Relaxed structures: R-3 ZnTiO3(10-14) on P-4m2 InGaAs2(100) [zincblende (110)]

2 cells of ZnTiO3(10-14) on 3 of InGaAs2(100), with [20-2-1] along [011]; the film is strained by +0.4% and −3.2% in the plane and +2.2% along its normal. The learned potential PET-MAD placed the film on the substrate, for up to three pairs of terminations. DFT then relaxed up to 6 Å on each side of the interface, with the rest of the substrate held and the rest of the film rigid, and the same atoms of each slab alone.

The interface (36 As, 18 Ga, 18 In, 84 O, 28 Ti and 28 Zn atoms), relaxed in r2SCAN+rVV10:
212
Lattice="4.1287 5.929 0 -8.2574 5.929 0 0 0 57.6" pbc="T T F"
As -0.004 1.472 7.007
As -4.133 7.401 7.007
As -0.004 7.401 7.007
Ga -2.068 2.571 7.776
Ga -6.197 8.5 7.776
Ga -2.068 8.5 7.776
In 0.001 0.029 9.242
In -4.128 5.958 9.242
In 0.001 5.958 9.242
As -2.065 4.346 9.436
As 2.063 4.346 9.436
As -2.065 10.274 9.436
As 0.002 1.565 11.412
As -4.127 7.494 11.412
As 0.002 7.494 11.412
Ga -2.063 2.944 11.478
Ga -6.191 8.873 11.478
Ga -2.063 8.873 11.478
In 0 0 13.513
As -2.064 4.327 13.513
As 2.064 4.327 13.513
In -4.129 5.929 13.513
In 0 5.929 13.513
As -2.064 10.256 13.513
As 0 1.602 15.578
Ga -2.064 2.965 15.578
Ga 2.064 2.965 15.578
As -4.129 7.531 15.578
As 0 7.531 15.578
Ga -2.064 8.893 15.578
In 0 0 17.642
As -2.064 4.327 17.642
As 2.064 4.327 17.642
In -4.129 5.929 17.642
In 0 5.929 17.642
As -2.064 10.256 17.642
As 0 1.602 19.707
Ga -2.064 2.965 19.707
Ga 2.064 2.965 19.707
As -4.129 7.531 19.707
As 0 7.531 19.707
Ga -2.064 8.893 19.707
In 0 0 21.771
As -2.064 4.327 21.771
As 2.064 4.327 21.771
In -4.129 5.929 21.771
In 0 5.929 21.771
As -2.064 10.256 21.771
As 0 1.602 23.835
Ga -2.064 2.965 23.835
Ga 2.064 2.965 23.835
As -4.129 7.531 23.835
As 0 7.531 23.835
Ga -2.064 8.893 23.835
As -2.095 4.347 25.833
As 2.067 4.363 25.871
In -8.225 5.924 25.892
In -4.143 5.943 25.912
In -0.03 5.951 25.944
As -2.057 10.225 25.933
As -0.003 1.781 27.817
Ga -2.172 2.962 27.831
Ga -6.097 8.941 27.917
As -4.153 7.45 28.043
Ga -2.122 8.838 27.998
As -0.048 7.482 28.08
In 3.944 6.061 29.736
As -2.056 4.114 29.893
As -6.24 4.628 29.858
As 2.189 4.185 30.044
In 0.048 5.605 29.954
In -3.856 5.958 30.225
O -2.798 9.841 31.456
O 1.321 7.086 31.612
O 0.004 0.482 31.992
O -0.727 5.543 32.214
O -4.226 3.284 32.342
Zn -2.429 4.213 32.417
O -5.08 8.271 32.4
Ti -4.61 9.959 32.458
Zn -3.603 6.86 32.614
Ti -0.288 7.283 32.727
Zn -6.618 7.12 32.79
Ti 2.558 6.928 32.904
Zn 0.384 4.16 33.12
Ti -1.676 9.811 33.055
O 2.174 4.934 33.171
O -1.159 2.828 33.267
O -2.018 7.84 33.314
O -5.404 5.687 33.354
O -3.493 10.056 33.952
O 0.769 7.111 34.159
O 1.216 2.388 34.31
O -2.891 5.268 34.264
O -0.913 0.737 34.904
O -5.146 3.703 34.994
O -0.166 4.559 35.076
O -4.345 7.497 35.088
Ti -0.555 2.53 35.32
Ti -4.676 5.528 35.268
Zn -2.649 8.389 35.408
Zn 1.537 5.517 35.464
Zn -3.83 11.13 35.623
Zn 0.252 8.265 35.742
Ti -1.819 5.194 35.758
Ti -5.917 8.153 35.797
O -2.138 3.194 36.043
O -6.289 6.153 36.029
O 2.747 4.042 36.105
O -1.388 6.989 36.112
O 0.534 2.409 36.81
O -3.585 5.378 36.786
O 1.084 6.598 37.071
O -3.048 9.528 37.06
O -1.115 4.962 37.745
O -5.244 7.926 37.745
O 3.77 5.805 37.806
O -0.358 8.77 37.806
Ti -0.708 6.769 38.075
Ti -4.837 9.733 38.075
Zn -2.786 3.762 38.183
Zn -6.915 6.727 38.183
Zn 0.131 3.531 38.443
Zn -3.997 6.496 38.443
Ti 2.182 6.453 38.553
Ti -1.947 9.418 38.553
O 1.833 4.453 38.824
O -2.296 7.417 38.824
O -1.54 2.332 38.885
O -5.668 5.296 38.885
O 0.387 6.652 39.573
O -3.741 9.616 39.573
O 0.935 1.905 39.829
O -3.194 4.87 39.829
O 2.861 6.225 40.52
O -1.268 9.19 40.52
O -0.511 4.104 40.581
O -4.639 7.069 40.581
Ti -0.86 2.103 40.85
Ti -4.989 5.068 40.85
Zn 1.19 5.026 40.958
Zn -2.938 7.99 40.958
Zn -0.021 7.759 41.217
Zn -4.15 10.724 41.217
Ti -2.099 4.752 41.327
Ti -6.228 7.717 41.327
O -2.448 2.752 41.599
O -6.577 5.716 41.599
O 2.436 3.595 41.659
O -1.692 6.559 41.659
O 0.235 1.986 42.348
O -3.894 4.951 42.348
O 0.783 6.133 42.603
O -3.346 9.098 42.603
O -1.42 4.524 43.294
O -5.548 7.489 43.294
O 3.466 5.368 43.355
O -0.663 8.332 43.355
Ti -1.013 6.331 43.624
Ti -5.142 9.296 43.624
Zn -3.091 3.324 43.732
Zn -7.219 6.289 43.732
Zn -0.173 3.094 43.992
Zn -4.302 6.058 43.992
Ti 1.877 6.016 44.102
Ti -2.252 8.98 44.102
O -1.845 1.894 44.434
O 1.528 4.015 44.373
O -5.973 4.859 44.434
O -2.601 6.98 44.373
O 0.083 6.214 45.122
O -4.046 9.178 45.122
O 0.624 1.491 45.373
O -3.505 4.456 45.373
O 2.553 5.793 46.071
O -1.576 8.757 46.071
O -0.819 3.687 46.162
O -4.947 6.652 46.162
Ti -1.172 1.671 46.383
Ti -5.3 4.636 46.383
Zn 0.878 4.603 46.539
Zn -3.251 7.568 46.539
Zn -0.353 7.294 46.739
Zn -4.482 10.258 46.739
Ti -2.407 4.367 46.884
Ti -6.536 7.332 46.884
O -2.792 2.319 47.097
O -6.921 5.283 47.097
O 2.131 3.186 47.224
O -1.998 6.151 47.224
O -0.08 1.548 47.861
O -4.209 4.513 47.861
O 0.462 5.762 48.135
O -3.666 8.727 48.135
O -1.84 4.086 48.894
O -5.968 7.051 48.894
Zn -3.329 2.684 49.079
O 3.146 4.946 49.113
Zn -7.458 5.649 49.079
O -0.983 7.91 49.113
Ti -1.371 5.939 49.3
Ti -5.5 8.904 49.3
Zn -0.52 2.685 49.46
Zn -4.649 5.65 49.46
Ti 1.448 5.671 49.668
Ti -2.681 8.635 49.668
O 1.139 3.551 49.933
O -2.99 6.516 49.933
O -2.033 1.459 49.959
O -6.162 4.424 49.959
O -0.171 5.752 50.618
O -4.299 8.717 50.618

The strained slab of R-3 ZnTiO3(10-14) alone (84 O, 28 Ti and 28 Zn atoms), relaxed in r2SCAN+rVV10:
140
Lattice="4.1287 5.929 0 -8.2574 5.929 0 0 0 33.6" pbc="T T F"
O 1.313 7.014 7.262
O -2.816 9.979 7.262
O 0.011 0.32 7.949
O -4.117 3.284 7.949
O -0.941 5.365 7.937
O -5.07 8.329 7.937
Ti -0.296 7.083 8.216
Ti -4.425 10.048 8.216
Zn -2.459 4.141 8.423
Zn -6.588 7.106 8.423
Ti 2.517 6.807 8.578
Ti -1.612 9.771 8.578
Zn 0.351 4.128 8.804
O 2.128 4.855 8.776
Zn -3.777 7.092 8.803
O -2.001 7.819 8.775
O -1.152 2.74 8.998
O -5.28 5.705 8.998
O 0.681 6.997 9.751
O -3.448 9.962 9.751
O 1.225 2.321 10.018
O -2.904 5.286 10.018
O 3.138 6.602 10.655
O -0.991 9.566 10.655
O -0.193 4.509 10.792
O -4.321 7.474 10.792
Ti -0.583 2.46 10.997
Ti -4.711 5.425 10.996
Zn 1.495 5.467 11.159
Zn -2.634 8.432 11.159
Zn 0.261 8.158 11.35
Zn -3.868 11.123 11.35
Ti -1.815 5.159 11.5
Ti -5.944 8.124 11.5
O -2.166 3.142 11.722
O -6.294 6.107 11.722
O 2.72 4.002 11.816
O -1.408 6.966 11.816
O 0.522 2.368 12.507
O -3.607 5.332 12.506
O 1.056 6.556 12.779
O -3.073 9.521 12.779
O -1.137 4.931 13.455
O 3.748 5.774 13.516
O -5.266 7.895 13.455
O -0.381 8.739 13.516
Ti -0.73 6.738 13.785
Ti -4.859 9.702 13.785
Zn -2.808 3.731 13.893
Zn -6.937 6.695 13.893
Zn 0.109 3.5 14.152
Zn -4.019 6.465 14.152
Ti 2.16 6.422 14.262
Ti -1.969 9.387 14.262
O 1.811 4.422 14.534
O -2.318 7.386 14.534
O -1.562 2.3 14.594
O -5.691 5.265 14.594
O 0.365 6.62 15.283
O -3.763 9.585 15.283
O 0.913 1.874 15.538
O -3.216 4.839 15.538
O 2.839 6.194 16.229
O -1.29 9.159 16.229
O -0.533 4.073 16.29
O -4.662 7.038 16.29
Ti -0.883 2.072 16.559
Ti -5.011 5.037 16.559
Zn 1.168 4.994 16.667
Zn -2.961 7.959 16.667
Zn -0.043 7.728 16.927
Zn -4.172 10.693 16.927
Ti -2.121 4.721 17.037
Ti -6.25 7.686 17.037
O -2.47 2.721 17.309
O -6.599 5.685 17.309
O 2.414 3.564 17.369
O -1.714 6.528 17.369
O 0.213 1.955 18.057
O -3.916 4.92 18.057
O 0.76 6.102 18.313
O -3.368 9.067 18.313
O -1.442 4.493 19.004
O -5.571 7.458 19.004
O 3.443 5.336 19.065
O -0.685 8.301 19.065
Ti -1.035 6.3 19.334
Ti -5.164 9.265 19.334
Zn -3.113 3.293 19.442
Zn -7.242 6.258 19.442
Zn -0.195 3.063 19.701
Zn -4.324 6.027 19.701
Ti 1.855 5.984 19.811
Ti -2.274 8.949 19.811
O -1.867 1.863 20.143
O 1.506 3.984 20.083
O -5.995 4.827 20.143
O -2.623 6.949 20.083
O 0.06 6.183 20.832
O -4.068 9.147 20.832
O 0.601 1.46 21.082
O -3.527 4.425 21.082
O 2.53 5.762 21.781
O -1.598 8.726 21.781
O -0.841 3.656 21.872
O -4.969 6.621 21.872
Ti -1.194 1.64 22.092
Ti -5.322 4.604 22.092
Zn 0.856 4.572 22.248
Zn -3.273 7.537 22.248
Zn -0.376 7.263 22.448
Zn -4.504 10.227 22.448
Ti -2.429 4.336 22.594
Ti -6.558 7.301 22.594
O -2.814 2.288 22.807
O -6.943 5.252 22.807
O 2.108 3.155 22.934
O -2.02 6.12 22.934
O -0.102 1.517 23.57
O -4.231 4.482 23.57
O 0.44 5.731 23.845
O -3.689 8.696 23.845
O -1.862 4.055 24.603
O -5.99 7.02 24.603
Zn -3.352 2.653 24.789
O 3.124 4.915 24.823
Zn -7.48 5.618 24.789
O -1.005 7.879 24.823
Ti -1.393 5.908 25.009
Ti -5.522 8.873 25.009
Zn -0.542 2.654 25.169
Zn -4.671 5.619 25.169
Ti 1.425 5.64 25.377
Ti -2.703 8.604 25.377
O 1.117 3.52 25.643
O -3.012 6.485 25.643
O 2.073 7.357 25.668
O -2.056 10.322 25.668
O -0.193 5.721 26.328
O -4.322 8.686 26.328

The interface (36 As, 18 Ga, 18 In, 84 O, 28 Ti and 28 Zn atoms), relaxed in r2SCAN+rVV10:
212
Lattice="4.1287 5.929 0 -8.2574 5.929 0 0 0 57.6" pbc="T T F"
As -2.07 4.101 6.826
As 2.058 4.101 6.826
As -2.07 10.031 6.826
In -4.135 5.509 7.464
In -0.006 5.509 7.464
In -4.135 11.438 7.464
Ga -2.063 2.978 9.026
Ga 2.066 2.978 9.026
Ga -2.063 8.907 9.026
As 0 1.605 9.073
As -4.128 7.534 9.073
As 0 7.534 9.073
As -2.064 4.307 11.142
As 2.065 4.307 11.142
As -2.064 10.236 11.142
In -4.128 5.923 11.165
In 0.001 5.923 11.165
In -4.128 11.852 11.165
As 0 1.602 13.214
Ga -2.064 2.965 13.214
Ga 2.064 2.965 13.214
As -4.129 7.531 13.214
As 0 7.531 13.214
Ga -2.064 8.893 13.214
In 0 0 15.278
As -2.064 4.327 15.278
As 2.064 4.327 15.278
In -4.129 5.929 15.278
In 0 5.929 15.278
As -2.064 10.256 15.278
As 0 1.602 17.343
Ga -2.064 2.965 17.343
Ga 2.064 2.965 17.343
As -4.129 7.531 17.343
As 0 7.531 17.343
Ga -2.064 8.893 17.343
In 0 0 19.407
As -2.064 4.327 19.407
As 2.064 4.327 19.407
In -4.129 5.929 19.407
In 0 5.929 19.407
As -2.064 10.256 19.407
As 0 1.602 21.471
Ga -2.064 2.965 21.471
Ga 2.064 2.965 21.471
As -4.129 7.531 21.471
As 0 7.531 21.471
Ga -2.064 8.893 21.471
In 0 0 23.536
As -2.064 4.327 23.536
As 2.064 4.327 23.536
In -4.129 5.929 23.536
In 0 5.929 23.536
As -2.064 10.256 23.536
As 0.018 1.58 25.639
Ga -2.071 2.921 25.555
As -4.135 7.511 25.602
As -0.026 7.5 25.638
Ga -6.183 8.887 25.551
Ga -2.081 8.904 25.635
As 2.124 4.437 27.536
As -2.124 4.324 27.583
In -4.185 5.942 27.704
In -0.043 5.88 27.723
In -8.169 5.995 27.808
As -2.075 10.203 27.765
Ga -6.145 8.578 29.138
Ga -2.065 2.576 29.273
Ga -2.106 8.666 29.762
As -4.217 7.316 29.918
As -0.02 7.353 29.877
As 0.084 1.627 29.969
O -2.001 9.443 31.59
O 2.186 6.386 31.674
O -3.237 2.899 32.345
O -0.067 4.765 32.333
O -7.411 5.699 32.528
Ti 0.48 6.489 32.465
O -4.23 7.911 32.626
Zn -5.744 6.617 32.821
Ti -3.592 9.62 32.769
Zn -1.585 3.651 32.899
Ti -0.699 9.271 33.007
Ti 3.297 6.326 33.063
O -1.132 7.326 33.151
Zn 1.222 3.543 33.26
O 2.959 4.352 33.316
Zn -2.909 6.585 33.258
O -4.441 5.205 33.414
O -0.331 2.23 33.478
O 1.508 6.537 34.093
O -2.537 9.495 34.222
O -2.051 4.827 34.445
O -6.223 7.741 34.476
O -4.248 3.141 35.032
O -0.178 0.182 35.157
O 0.64 4.02 35.232
O -3.469 6.974 35.247
Ti -3.866 4.943 35.434
Ti 0.247 1.957 35.469
Zn 2.321 4.967 35.59
Zn -1.783 7.955 35.607
Zn 1.119 7.631 35.706
Zn -3.027 10.649 35.818
Ti -0.969 4.673 35.941
Ti -5.101 7.633 35.939
O -1.342 2.661 36.164
O -5.442 5.613 36.163
O -0.563 6.484 36.246
O -4.692 9.433 36.251
O -2.772 4.842 36.939
O -6.888 7.806 36.963
O 1.894 6.06 37.218
O -2.229 9.04 37.214
O -0.297 4.445 37.894
O -4.425 7.409 37.894
O 0.46 8.253 37.955
O -3.669 11.217 37.955
Ti 0.11 6.252 38.224
Ti -4.018 9.216 38.224
Zn -1.968 3.245 38.332
Zn -6.096 6.21 38.332
Zn 0.95 3.014 38.592
Zn -3.179 5.979 38.592
Ti 3 5.936 38.702
Ti -1.128 8.901 38.702
O -0.721 1.815 39.034
O 2.651 3.936 38.973
O -4.85 4.779 39.034
O -1.477 6.9 38.973
O 1.206 6.135 39.722
O -2.923 9.099 39.722
O -2.375 4.353 39.978
O -6.504 7.317 39.978
O 0.308 3.587 40.73
O 3.68 5.708 40.669
O -3.821 6.552 40.73
O -0.449 8.673 40.669
Ti -0.042 1.586 40.999
Ti -4.171 4.551 40.999
Zn 2.009 4.508 41.106
Zn -2.12 7.473 41.106
Zn 0.797 7.242 41.366
Zn -3.331 10.207 41.366
Ti -1.281 4.235 41.476
Ti -5.409 7.2 41.476
O -1.63 2.235 41.748
O -5.758 5.199 41.748
O -0.874 6.043 41.808
O -5.003 9.007 41.808
O -3.075 4.434 42.497
O -7.204 7.398 42.497
O 1.601 5.616 42.752
O -2.528 8.581 42.752
O -0.602 4.007 43.443
O -4.73 6.972 43.443
O 0.155 7.815 43.504
O -3.973 10.78 43.504
Ti -0.194 5.814 43.773
Ti -4.323 8.779 43.773
Zn -2.272 2.808 43.881
Zn -6.401 5.772 43.881
Zn 0.645 2.577 44.141
Zn -3.483 5.541 44.141
Ti 2.696 5.499 44.251
Ti -1.433 8.463 44.251
O 2.346 3.498 44.522
O -1.782 6.463 44.522
O -1.026 1.377 44.583
O -5.155 4.341 44.583
O 0.901 5.697 45.271
O -3.228 8.662 45.271
O -2.687 3.939 45.522
O -6.815 6.903 45.522
O 3.371 5.276 46.22
O -0.758 8.24 46.22
O 0 3.17 46.311
O -4.129 6.135 46.311
Ti -0.353 1.154 46.532
Ti -4.482 4.119 46.532
Zn 1.696 4.086 46.688
Zn -2.432 7.051 46.688
Zn 0.465 6.777 46.888
Zn -3.664 9.742 46.888
Ti -1.589 3.85 47.033
Ti -5.717 6.815 47.033
O -1.974 1.802 47.246
O -6.102 4.766 47.246
O -1.18 5.634 47.373
O -5.308 8.598 47.373
O -3.39 3.996 48.01
O -7.519 6.96 48.01
O 1.281 5.245 48.284
O -2.848 8.21 48.284
O -1.021 3.569 49.043
O -5.15 6.534 49.043
Zn -2.511 2.167 49.228
Zn -6.64 5.132 49.228
O -0.164 7.394 49.262
O -4.293 10.358 49.262
Ti -0.553 5.422 49.449
Ti -4.681 8.387 49.449
Zn 0.298 2.168 49.609
Zn -3.83 5.133 49.609
Ti 2.266 5.154 49.816
Ti -1.863 8.118 49.816
O -1.215 0.942 50.108
O 1.957 3.034 50.082
O -5.344 3.907 50.108
O -2.172 5.999 50.082
O 0.648 5.235 50.767
O -3.481 8.2 50.767
